Relaxed structures: amorphous Ta67Bi33 oxide

A learned potential made each cell by melting and quenching, and DFT then relaxed it at 0 K.

A cell of the glass, with its volume free (Bi11O69Ta21), relaxed in r2SCAN+rVV10:
101
Lattice="11.4596 0 0 0 11.4596 0 0 0 11.4596" pbc="T T T"
Bi 9.782 1.445 0.028
O 2.546 2.366 0.154
O 5.537 2.923 0.26
O 1.65 9.021 0.534
Ta 1.783 6.81 0.595
O 3.767 7.35 0.597
Ta 4.321 1.576 0.765
O 0.788 5.101 0.845
O 3.096 5.1 1.069
O 10.052 9.058 1.184
O 3.045 11.34 1.232
Ta 10.358 4.511 1.387
O 0.088 2.892 1.523
Ta 1.94 3.549 1.532
O 8.886 0.17 1.583
O 5.542 0.374 1.627
O 8.879 3.352 1.831
Ta 4.814 5.876 1.807
O 9.03 6.077 1.764
O 6.381 4.737 2.015
O 3.627 2.629 2.346
Bi 3.194 9.408 2.308
O 1.727 7.231 2.435
O 5.604 7.538 2.351
Ta 9.091 10.043 2.47
O 7.129 9.993 2.815
O 6.948 1.895 3.07
Ta 7.409 3.647 3.133
O 10.908 5.399 3.089
O 8.608 8.228 3.409
Ta 6.149 0.173 3.5
O 1.804 3.925 3.488
O 4.249 5.31 3.492
Ta 9.154 6.364 3.65
O 10.327 10.467 3.756
Ta 6.449 8.307 3.974
O 5 9.908 3.989
O 2.311 10.341 4.016
O 10.05 1.88 4.165
O 7.249 6.406 4.241
O 4.602 0.904 4.309
O 8.811 4.422 4.309
Bi 0.398 0.595 4.416
Bi 3.792 3.216 4.48
Bi 1.052 5.812 4.503
O 6.124 3.901 4.636
O 10.436 6.966 4.934
O 7.213 0.146 5.062
O 5.174 7.478 5.111
Ta 3.557 10.963 5.41
Ta 10.018 3.185 5.501
O 7.245 9.098 5.544
Ta 5.726 5.649 5.582
O 2.474 0.964 5.72
O 11.327 4.478 5.701
Bi 9.96 8.971 5.782
O 0.132 10.599 5.981
O 4.022 4.974 6.262
O 11.342 1.896 6.415
O 5.127 10.913 6.599
Ta 6.994 10.593 6.746
O 2.674 9.784 6.753
O 8.808 3.135 6.872
O 6.811 5.705 6.939
O 8.387 0.355 7.348
O 0.04 8.439 7.333
O 8.648 9.282 7.547
O 1.449 6.192 7.573
Ta 1.051 10.13 7.612
Ta 0.672 1.842 8.137
O 1.832 3.218 8.122
Bi 3.292 5.044 8.34
O 1.835 0.323 8.425
O 10.891 11.241 8.37
O 6.786 10.384 8.723
Ta 9.13 10.72 8.742
Bi 9.257 4.07 8.849
O 4.651 6.926 8.788
O 10.321 6.422 8.938
Ta 0.583 7.163 8.871
O 5.262 3.821 8.965
O 10.831 2.354 9.39
O 1.104 9.16 9.396
O 7.607 5.484 9.741
O 9.888 9.184 9.917
O 7.876 2.895 10.095
O 2.091 6.574 10.053
O 8.524 0.121 10.333
Ta 6.361 4.063 10.346
O 4.576 0.639 10.528
Ta 5.026 7.501 10.451
O 4.388 9.374 10.479
Bi 2.75 10.825 10.587
Bi 8.95 6.907 10.69
O 6.762 8.2 10.676
Bi 6.33 10.554 10.757
O 9.889 4.807 11.084
O 0.009 7.34 11.139
Ta 11.296 9.393 11.212
O 5.479 5.696 11.285
O 11.361 11.258 11.355

A cell of the glass, with its volume free (Bi10O70Ta22), relaxed in r2SCAN+rVV10:
102
Lattice="11.4021 0 0 0 11.4021 0 0 0 11.4021" pbc="T T T"
Ta 9.627 2.371 0.135
O 6.23 2.7 0.171
O 8.919 4.171 0.258
Ta 3.38 10.622 0.404
Bi 9.364 10.087 0.508
O 4.704 0.791 0.605
O 6.732 10.612 0.57
O 0.007 3.164 0.727
O 11.01 8.744 0.682
O 10.574 0.768 0.822
O 2.668 8.771 0.794
O 2.346 1.878 1.166
O 2.279 4.532 1.343
O 5.621 7.938 1.252
O 1.601 10.764 1.346
O 1.363 6.9 1.531
Ta 4.234 2.5 1.552
O 4.854 4.353 1.556
O 9.322 6.425 1.562
Bi 3.641 6.27 1.686
O 8.531 2.184 1.822
Bi 7.131 3.992 1.798
Ta 1.033 8.88 1.898
O 8.052 8.722 2.085
Bi 0.296 5.182 2.188
Ta 6.136 9.545 2.183
O 4.375 10.276 2.17
Bi 0.578 0.911 2.453
O 6.021 2.133 2.63
O 7.129 11.046 3.129
Ta 8.977 7.581 3.239
O 0.008 10.222 3.15
O 3.533 2.49 3.374
O 10.837 7.776 3.403
Ta 7.683 1.364 3.469
O 1.787 8.549 3.7
O 9.646 1.101 3.822
O 1.47 4.617 3.924
O 5.939 8.707 3.896
O 7.84 3.317 4.125
O 8.177 6.066 4.099
O 2.764 0.188 4.61
O 10.344 4.551 4.601
O 8.484 8.776 4.65
Ta 0.223 9.178 4.931
Bi 3.532 9.562 4.878
Ta 3.478 1.822 5.157
Ta 8.466 4.585 5.309
O 7.857 1.014 5.432
O 5.289 1.942 5.39
Ta 0.552 3.946 5.381
O 0.067 2.089 5.56
O 10.644 10.717 5.638
Ta 6.814 8.967 5.66
O 5.437 10.537 5.75
Ta 9.862 1.027 5.759
O 2.453 3.266 5.948
O 4.119 5.504 6.115
O 10.783 7.823 6.054
O 1.652 9.451 6.057
O 6.794 4.805 6.211
O 5.095 8.047 6.297
O 9.172 3.052 6.646
O 7.426 7.353 6.558
Ta 5.788 6.324 6.83
Bi 6.223 0.721 6.909
O 0.905 5.006 6.905
O 7.612 10.173 6.885
O 9.389 5.435 6.994
O 3.434 1.103 7.273
Ta 2.853 4.862 7.312
O 9.395 0.576 7.624
Ta 10.095 7.147 7.671
O 9.112 8.598 8.245
O 3.795 3.616 8.37
Ta 9.078 3.937 8.434
O 2.856 6.356 8.382
O 5.73 6.176 8.636
Ta 8.74 10.477 8.552
O 0.155 7.225 8.708
O 7.365 3.643 8.874
Ta 3.305 1.63 9.057
O 5.237 1.423 9.429
O 9.354 5.731 9.401
O 7.093 10.902 9.382
O 1.597 2.463 9.478
O 10.054 2.88 9.628
O 9.977 10.495 9.922
Bi 5.429 4.286 10.063
Bi 1.837 7.076 10.12
O 2.813 0.19 10.179
O 1.259 5.048 10.372
Bi 5.705 7.89 10.53
O 4.45 9.68 10.614
Ta 6.412 0.751 10.846
O 8.244 1.277 10.769
O 3.652 3.041 10.934
O 8.366 8.059 10.857
O 4.021 6.386 10.972
Ta 1.69 3.39 11.169
Ta 8.667 6.266 11.172
O 6.868 5.791 11.251

A cell of the glass, with its volume free (Bi11O69Ta21), relaxed in r2SCAN+rVV10:
101
Lattice="11.4312 0 0 0 11.4312 0 0 0 11.4312" pbc="T T T"
O 10.162 6.921 0.076
O 7.685 8.333 0.129
O 9.028 0.621 0.334
O 3.316 5.403 0.287
O 5.913 10.643 0.675
O 10.053 9.223 0.827
O 3.192 11.227 0.847
O 3.955 2.345 0.974
O 5.112 7.786 1.021
O 5.594 4.793 1.188
O 0.557 11.404 1.183
Ta 6.527 9.11 1.397
Ta 1.866 10.007 1.383
O 0.296 5.953 1.56
Ta 4.299 6.219 1.668
Bi 1.281 2.083 1.86
Ta 10.656 7.648 1.925
Bi 9.808 11.181 2.048
Bi 4.521 0.626 2.231
O 10.573 2.021 2.348
O 0.581 8.956 2.404
O 9.013 7.271 2.625
O 7.82 9.954 2.626
O 2.926 7.138 2.72
O 3.318 4.513 2.83
O 3.034 9.97 3.17
O 5.731 9.011 3.278
O 2.519 0.991 3.358
O 5.309 6.116 3.509
O 5.383 2.6 3.579
Bi 1.341 5.427 3.569
O 8.43 2.238 3.824
O 0.796 3.204 3.805
Ta 10.312 2.866 4.078
Ta 4.73 4.363 4.116
O 9.889 4.656 4.148
O 11.254 7.249 4.084
O 0.138 11.31 4.199
Bi 3.886 8.268 4.35
Bi 8.116 6.109 4.379
Ta 7.211 9.761 4.53
O 6.455 0.328 4.659
Ta 1.985 11.022 4.69
Ta 6.859 2.223 4.882
O 6.56 4.248 5.018
O 8.858 10.778 5.014
O 7.946 8.178 5.058
O 1.813 9.127 5.197
O 1.901 6.408 5.532
O 10.383 1.843 5.72
O 3.886 4.552 5.708
Ta 0.411 7.761 5.822
O 5.677 9.701 5.777
Ta 10.502 11.121 5.884
O 3.471 11.385 5.856
O 5.45 1.963 6.292
O 10.833 9.324 6.278
O 1.092 0.061 6.454
O 7.9 2.554 6.545
Ta 5.41 0.077 6.568
O 7.988 5.801 6.628
O 10.552 6.7 6.796
O 10.006 4.052 7.218
Bi 6.312 4.605 7.325
Bi 2.758 5.811 7.431
O 2.323 2.267 7.454
O 5.472 6.744 7.487
O 9.992 0.292 7.598
Ta 9.489 2.256 7.611
O 1.421 7.629 7.648
O 6.97 11.362 7.562
Ta 2.485 0.415 7.901
Ta 9.455 5.707 7.967
O 1.199 4.582 8.072
O 4.359 0.144 8.224
O 1.945 10.104 8.612
O 11.089 2.384 8.837
O 7.888 4.61 8.835
Ta 1.494 3 9.079
O 8.769 7.25 9.118
Ta 5.359 7.606 9.14
O 8.626 1.64 9.231
O 3.525 7.809 9.327
O 6.143 9.256 9.281
Ta 1.558 8.479 9.41
O 1.85 1.08 9.579
O 3.297 3.572 9.744
O 10.296 5.157 9.681
O 11.116 8.81 9.697
Bi 6.882 11.317 9.684
O 8.767 10.203 9.753
Bi 10.295 0.408 10.056
O 1.311 6.567 10.142
O 5.952 6.191 10.222
O 6.017 3.35 10.445
Ta 9.325 8.466 10.44
Bi 7.446 4.85 10.903
O 0.861 3.722 10.981
Ta 0.153 5.496 11.004
Ta 4.371 3.754 11.294
O 1.931 8.941 11.318

A cell of the glass, with its volume free (Bi10O70Ta22), relaxed in r2SCAN+rVV10:
102
Lattice="11.5048 0 0 0 11.5048 0 0 0 11.5048" pbc="T T T"
O 8.822 3.536 0.218
Bi 4.698 2.041 0.499
O 3.441 3.877 0.468
O 5.994 4.631 0.482
Ta 6.786 9.451 0.457
O 1.19 5.227 0.584
Ta 1.448 3.393 1.006
O 8.454 8.734 0.973
O 9.215 0.439 1.092
O 11.217 2.66 1.149
O 0.678 11.041 1.107
Ta 7.832 4.834 1.201
O 3.231 10.254 1.292
O 2.486 1.621 1.441
O 11.224 7.755 1.44
O 5.978 10.904 1.398
Ta 9.42 2.179 1.567
O 5.741 8.405 1.73
Bi 10.257 10.016 1.736
Bi 4.537 5.205 1.916
O 9.407 5.666 2.033
O 7.73 3.079 2.317
Ta 2.13 11.448 2.349
O 5.011 3.305 2.669
Ta 4.798 9.935 2.698
O 1.635 3.724 2.927
O 6.762 5.426 2.901
Ta 10.743 6.713 2.959
O 9.9 2.036 3.379
O 3.69 8.497 3.43
O 1.225 9.896 3.394
O 3.748 11.379 3.461
O 1.163 7.018 3.63
O 0.896 0.981 3.684
O 9.707 7.967 3.679
Bi 7.256 7.408 3.941
Ta 6.535 3.249 3.989
O 6.122 9.834 4.1
O 9.251 11.001 4.262
O 6.551 1.459 4.366
Ta 2.091 8.625 4.41
Ta 1.505 2.631 4.491
O 11.02 5.404 4.548
Ta 10.361 0.83 4.835
O 7.944 3.945 5.063
O 5.16 3.851 5.202
O 3.024 1.982 5.393
Ta 1.106 5.906 5.44
O 3.001 6.84 5.418
O 5.745 6.855 5.395
O 11.457 2.677 5.478
O 2.222 4.337 5.463
Bi 7.075 11.195 5.505
O 8.355 7.017 5.754
O 2.746 9.763 5.811
O 0.872 7.913 5.934
O 9.156 1.532 6.11
O 11.481 11.298 6.075
Ta 3.848 3.375 6.508
Bi 9.407 3.652 6.518
O 5.089 11.345 6.643
Ta 4.435 6.865 6.655
O 4.175 5.111 7.3
O 0.649 5.773 7.25
O 7.738 9.34 7.343
Ta 3.648 10.479 7.292
O 4.666 8.696 7.362
O 5.189 2.408 7.512
Ta 8.586 7.565 7.496
O 10.394 7.834 7.646
O 2.342 0.319 7.717
Ta 0.821 7.709 7.928
Ta 0.249 11.441 7.928
O 2.657 3.093 8.046
O 7.288 0.252 8.224
O 0.226 1.755 8.209
O 7.907 3.208 8.156
O 2.752 7.336 8.197
O 8.32 5.905 8.335
O 0.96 9.556 8.323
Ta 6.626 1.962 8.594
O 5.568 6.834 8.58
O 10.002 10.962 8.599
Ta 8.335 10.272 9
O 3.635 9.919 9.236
Ta 2.05 1.81 9.3
Ta 4.369 8.156 9.425
O 8.556 8.407 9.477
Bi 6.745 5.216 9.578
O 0.548 7.082 9.779
O 1.034 0.149 9.914
Bi 2.094 5.548 10.134
O 3.623 1.393 10.205
O 6.244 2.357 10.327
O 5.816 8.71 10.509
O 1.355 3.02 10.56
O 3.48 7.121 10.741
O 7.604 10.711 10.663
Bi 1.354 9.837 10.93
Bi 9.977 7.46 11.027
O 10.651 9.536 11.06
O 7.871 6.105 11.203

A cell of the glass, with its volume free (Bi11O69Ta21), relaxed in r2SCAN+rVV10:
101
Lattice="11.7983 0 0 0 11.7983 0 0 0 11.7983" pbc="T T T"
O 8.017 4.7 0.447
O 2.376 6.992 0.408
O 7.208 7.997 0.362
O 11.776 8.072 0.438
O 1.343 4.496 0.611
O 2.364 10.434 0.638
Ta 6.446 3.68 0.959
O 4.522 3.022 1.136
O 5.471 5.557 1.055
Ta 4.063 9.555 1.236
O 7.749 10.194 1.201
O 2.28 1.731 1.412
Bi 10.56 9.68 1.376
O 7.056 1.972 1.484
O 4.956 11.161 1.562
O 10.715 5.71 1.823
Ta 1.757 11.769 1.847
Ta 1.339 7.649 1.905
O 9.281 8.137 2.22
O 5.372 8.455 2.269
Ta 7.266 8.531 2.307
O 11.765 11.593 2.339
Bi 0.405 4.319 2.508
O 2.869 8.554 2.47
Ta 3.523 2.599 2.678
Bi 6.45 0.379 2.83
O 0.176 8.9 2.855
O 6.343 4.147 2.99
O 1.326 6.159 3.008
Ta 9.456 6.322 3.041
O 7.446 6.753 3.119
Bi 5.001 5.908 3.164
O 3.49 4.346 3.32
O 2.532 11.295 3.379
O 8.951 4.531 3.545
O 4.789 1.589 3.609
O 1.856 2.365 3.927
O 7.322 9.601 3.875
O 9.947 10.308 4.404
Bi 0.327 10.492 4.519
O 10.375 6.774 4.555
Ta 7.438 4.188 4.68
O 7.455 0.028 5.187
O 11.472 3.672 5.234
O 7.164 2.494 5.313
O 5.956 5.183 5.352
Ta 8.396 10.068 5.457
Ta 1.016 2.375 5.627
O 0.395 0.639 5.811
O 0.1 8.735 6.101
O 8.553 4.785 6.218
O 8.91 8.304 6.151
O 9.499 2.281 6.358
Bi 4.652 2.489 6.379
Ta 10.595 7.493 6.451
O 2.528 2.853 6.638
Ta 8.126 1.082 6.684
O 3.97 0.509 6.854
Ta 10.261 4.026 6.896
O 11.137 5.726 6.905
O 6.836 9.698 6.874
O 9.128 11.205 6.874
O 0.033 2.888 7.604
O 6.506 1.457 7.694
Bi 6.335 5.489 7.68
O 1.829 10.739 7.949
O 5.408 7.399 8.109
Bi 11.555 10.507 8.087
O 4.895 3.812 8.19
O 10.493 7.867 8.39
Ta 6.072 9.164 8.431
Ta 3.385 11.641 8.442
O 8.768 1.122 8.685
O 9.681 4.098 8.719
O 4.42 10.052 8.652
O 11.339 0.611 9.114
O 2.187 1.267 9.261
Ta 0.704 2.371 9.304
O 4.567 0.857 9.69
O 7.389 5.467 9.668
O 7.26 8.32 9.722
O 1.588 3.968 9.786
O 6.825 10.66 9.79
Bi 6.678 1.081 9.874
O 0.852 6.689 9.941
O 0.101 9.519 9.939
Bi 4.027 3.159 10.143
Ta 9.814 1.179 10.238
Ta 11.131 7.812 10.218
Ta 8.878 4.7 10.469
O 3.751 5.381 10.486
O 10.073 6.099 10.696
O 11.394 2.305 10.837
O 8.865 2.717 10.83
O 6.064 3.328 10.881
Ta 1.951 5.569 10.997
O 9.565 8.842 11.03
Bi 5.676 6.826 11.06
Ta 7.892 9.616 11.11
O 9.099 11.454 11.061
O 4.648 8.819 11.455

A cell of the glass, with its volume free (Bi10O70Ta22), relaxed in r2SCAN+rVV10:
102
Lattice="11.6366 0 0 0 11.6366 0 0 0 11.6366" pbc="T T T"
O 10.908 7.396 0.129
O 7.325 8.666 0.073
Ta 2.101 3.734 0.238
Bi 9.549 9.156 0.5
Ta 11.202 5.651 0.747
O 2.301 8.871 0.652
Bi 11.217 1.607 0.824
O 7.192 6.104 0.78
O 6.243 11.146 0.811
Ta 7.812 0.845 0.92
O 4.511 6.956 1.064
O 0.435 3.777 1.228
O 3.929 0.471 1.325
O 3.421 3.256 1.465
O 9.674 5.376 1.799
O 9.108 1.996 1.926
O 0.816 6.312 2.111
O 8.949 10.922 2.088
O 8.875 7.976 2.268
Bi 2.017 10.016 2.357
O 4.514 9.451 2.491
O 6.771 1.263 2.612
Ta 8.126 6.299 2.615
O 11.46 9.619 2.616
O 1.557 1.266 2.679
Ta 3.326 1.682 2.656
Ta 5.495 11.099 2.68
Ta 4.428 7.452 2.935
O 7.345 4.34 2.996
O 6.298 7.139 3.038
O 3.482 5.85 3.413
O 2.461 8.168 3.387
Ta 8.045 2.745 3.498
Ta 10 10.305 3.531
O 4.29 0.397 3.808
Ta 1.39 6.56 3.831
O 6.759 10.365 3.785
O 3.722 2.944 4.123
O 10.603 0.229 4.285
O 9.658 3.463 4.288
O 1.327 4.659 4.259
O 8.565 6.483 4.445
O 11.461 7.258 4.532
Bi 0.094 2.11 4.593
O 4.713 7.901 4.916
O 9.42 9.084 4.868
Ta 3.111 4.454 5.028
Bi 7.034 8.585 5.079
O 7.715 2.455 5.346
O 1.705 1.125 5.615
O 2.5 6.471 5.694
O 4.772 5.13 5.809
Ta 9.996 7.161 5.789
Ta 9.087 3.625 6.302
O 10.049 5.299 6.278
O 10.709 2.395 6.504
O 2.475 3.543 6.534
Ta 4.133 7.065 6.557
O 6.303 9.881 6.681
O 3.949 11.515 6.664
Ta 3.084 1.641 6.792
O 4.849 2.369 6.93
O 7.568 4.55 6.95
O 8.428 7.77 6.884
O 5.993 6.891 7.19
O 11.044 7.769 7.18
O 3.92 8.675 7.526
Bi 5.578 4.22 7.64
Ta 4.874 10.361 7.729
O 3.745 5.778 8.051
O 9.335 3.205 8.329
Ta 7.4 7.331 8.426
O 2.4 1.476 8.504
O 0.974 5.568 8.608
O 11.381 0.282 8.729
Bi 11.395 2.423 8.657
O 8.788 6.382 9.227
O 7.195 9.03 9.18
O 5.866 11.28 9.21
Bi 10.987 7.189 9.26
O 3.527 10.517 9.275
Ta 2.533 5.623 9.505
O 1.164 8.992 9.556
O 6.101 6.535 9.848
O 10.228 9.332 9.77
Ta 0.01 10.565 9.958
O 3.119 7.329 10.094
O 3.182 3.942 10.222
Bi 8.747 3.881 10.32
Bi 3.294 0.84 10.4
Ta 2.872 9.149 10.527
Ta 6.624 10.245 10.617
O 10.167 2.225 10.687
O 10.603 4.893 10.717
O 1.841 11.019 10.938
O 4.956 9.124 10.967
O 8.227 11.211 11.05
O 1.478 2.078 11.159
O 1.536 5.518 11.339
O 7.301 2.164 11.456
Ta 6.017 7.248 11.562
O 11.013 11.127 11.635
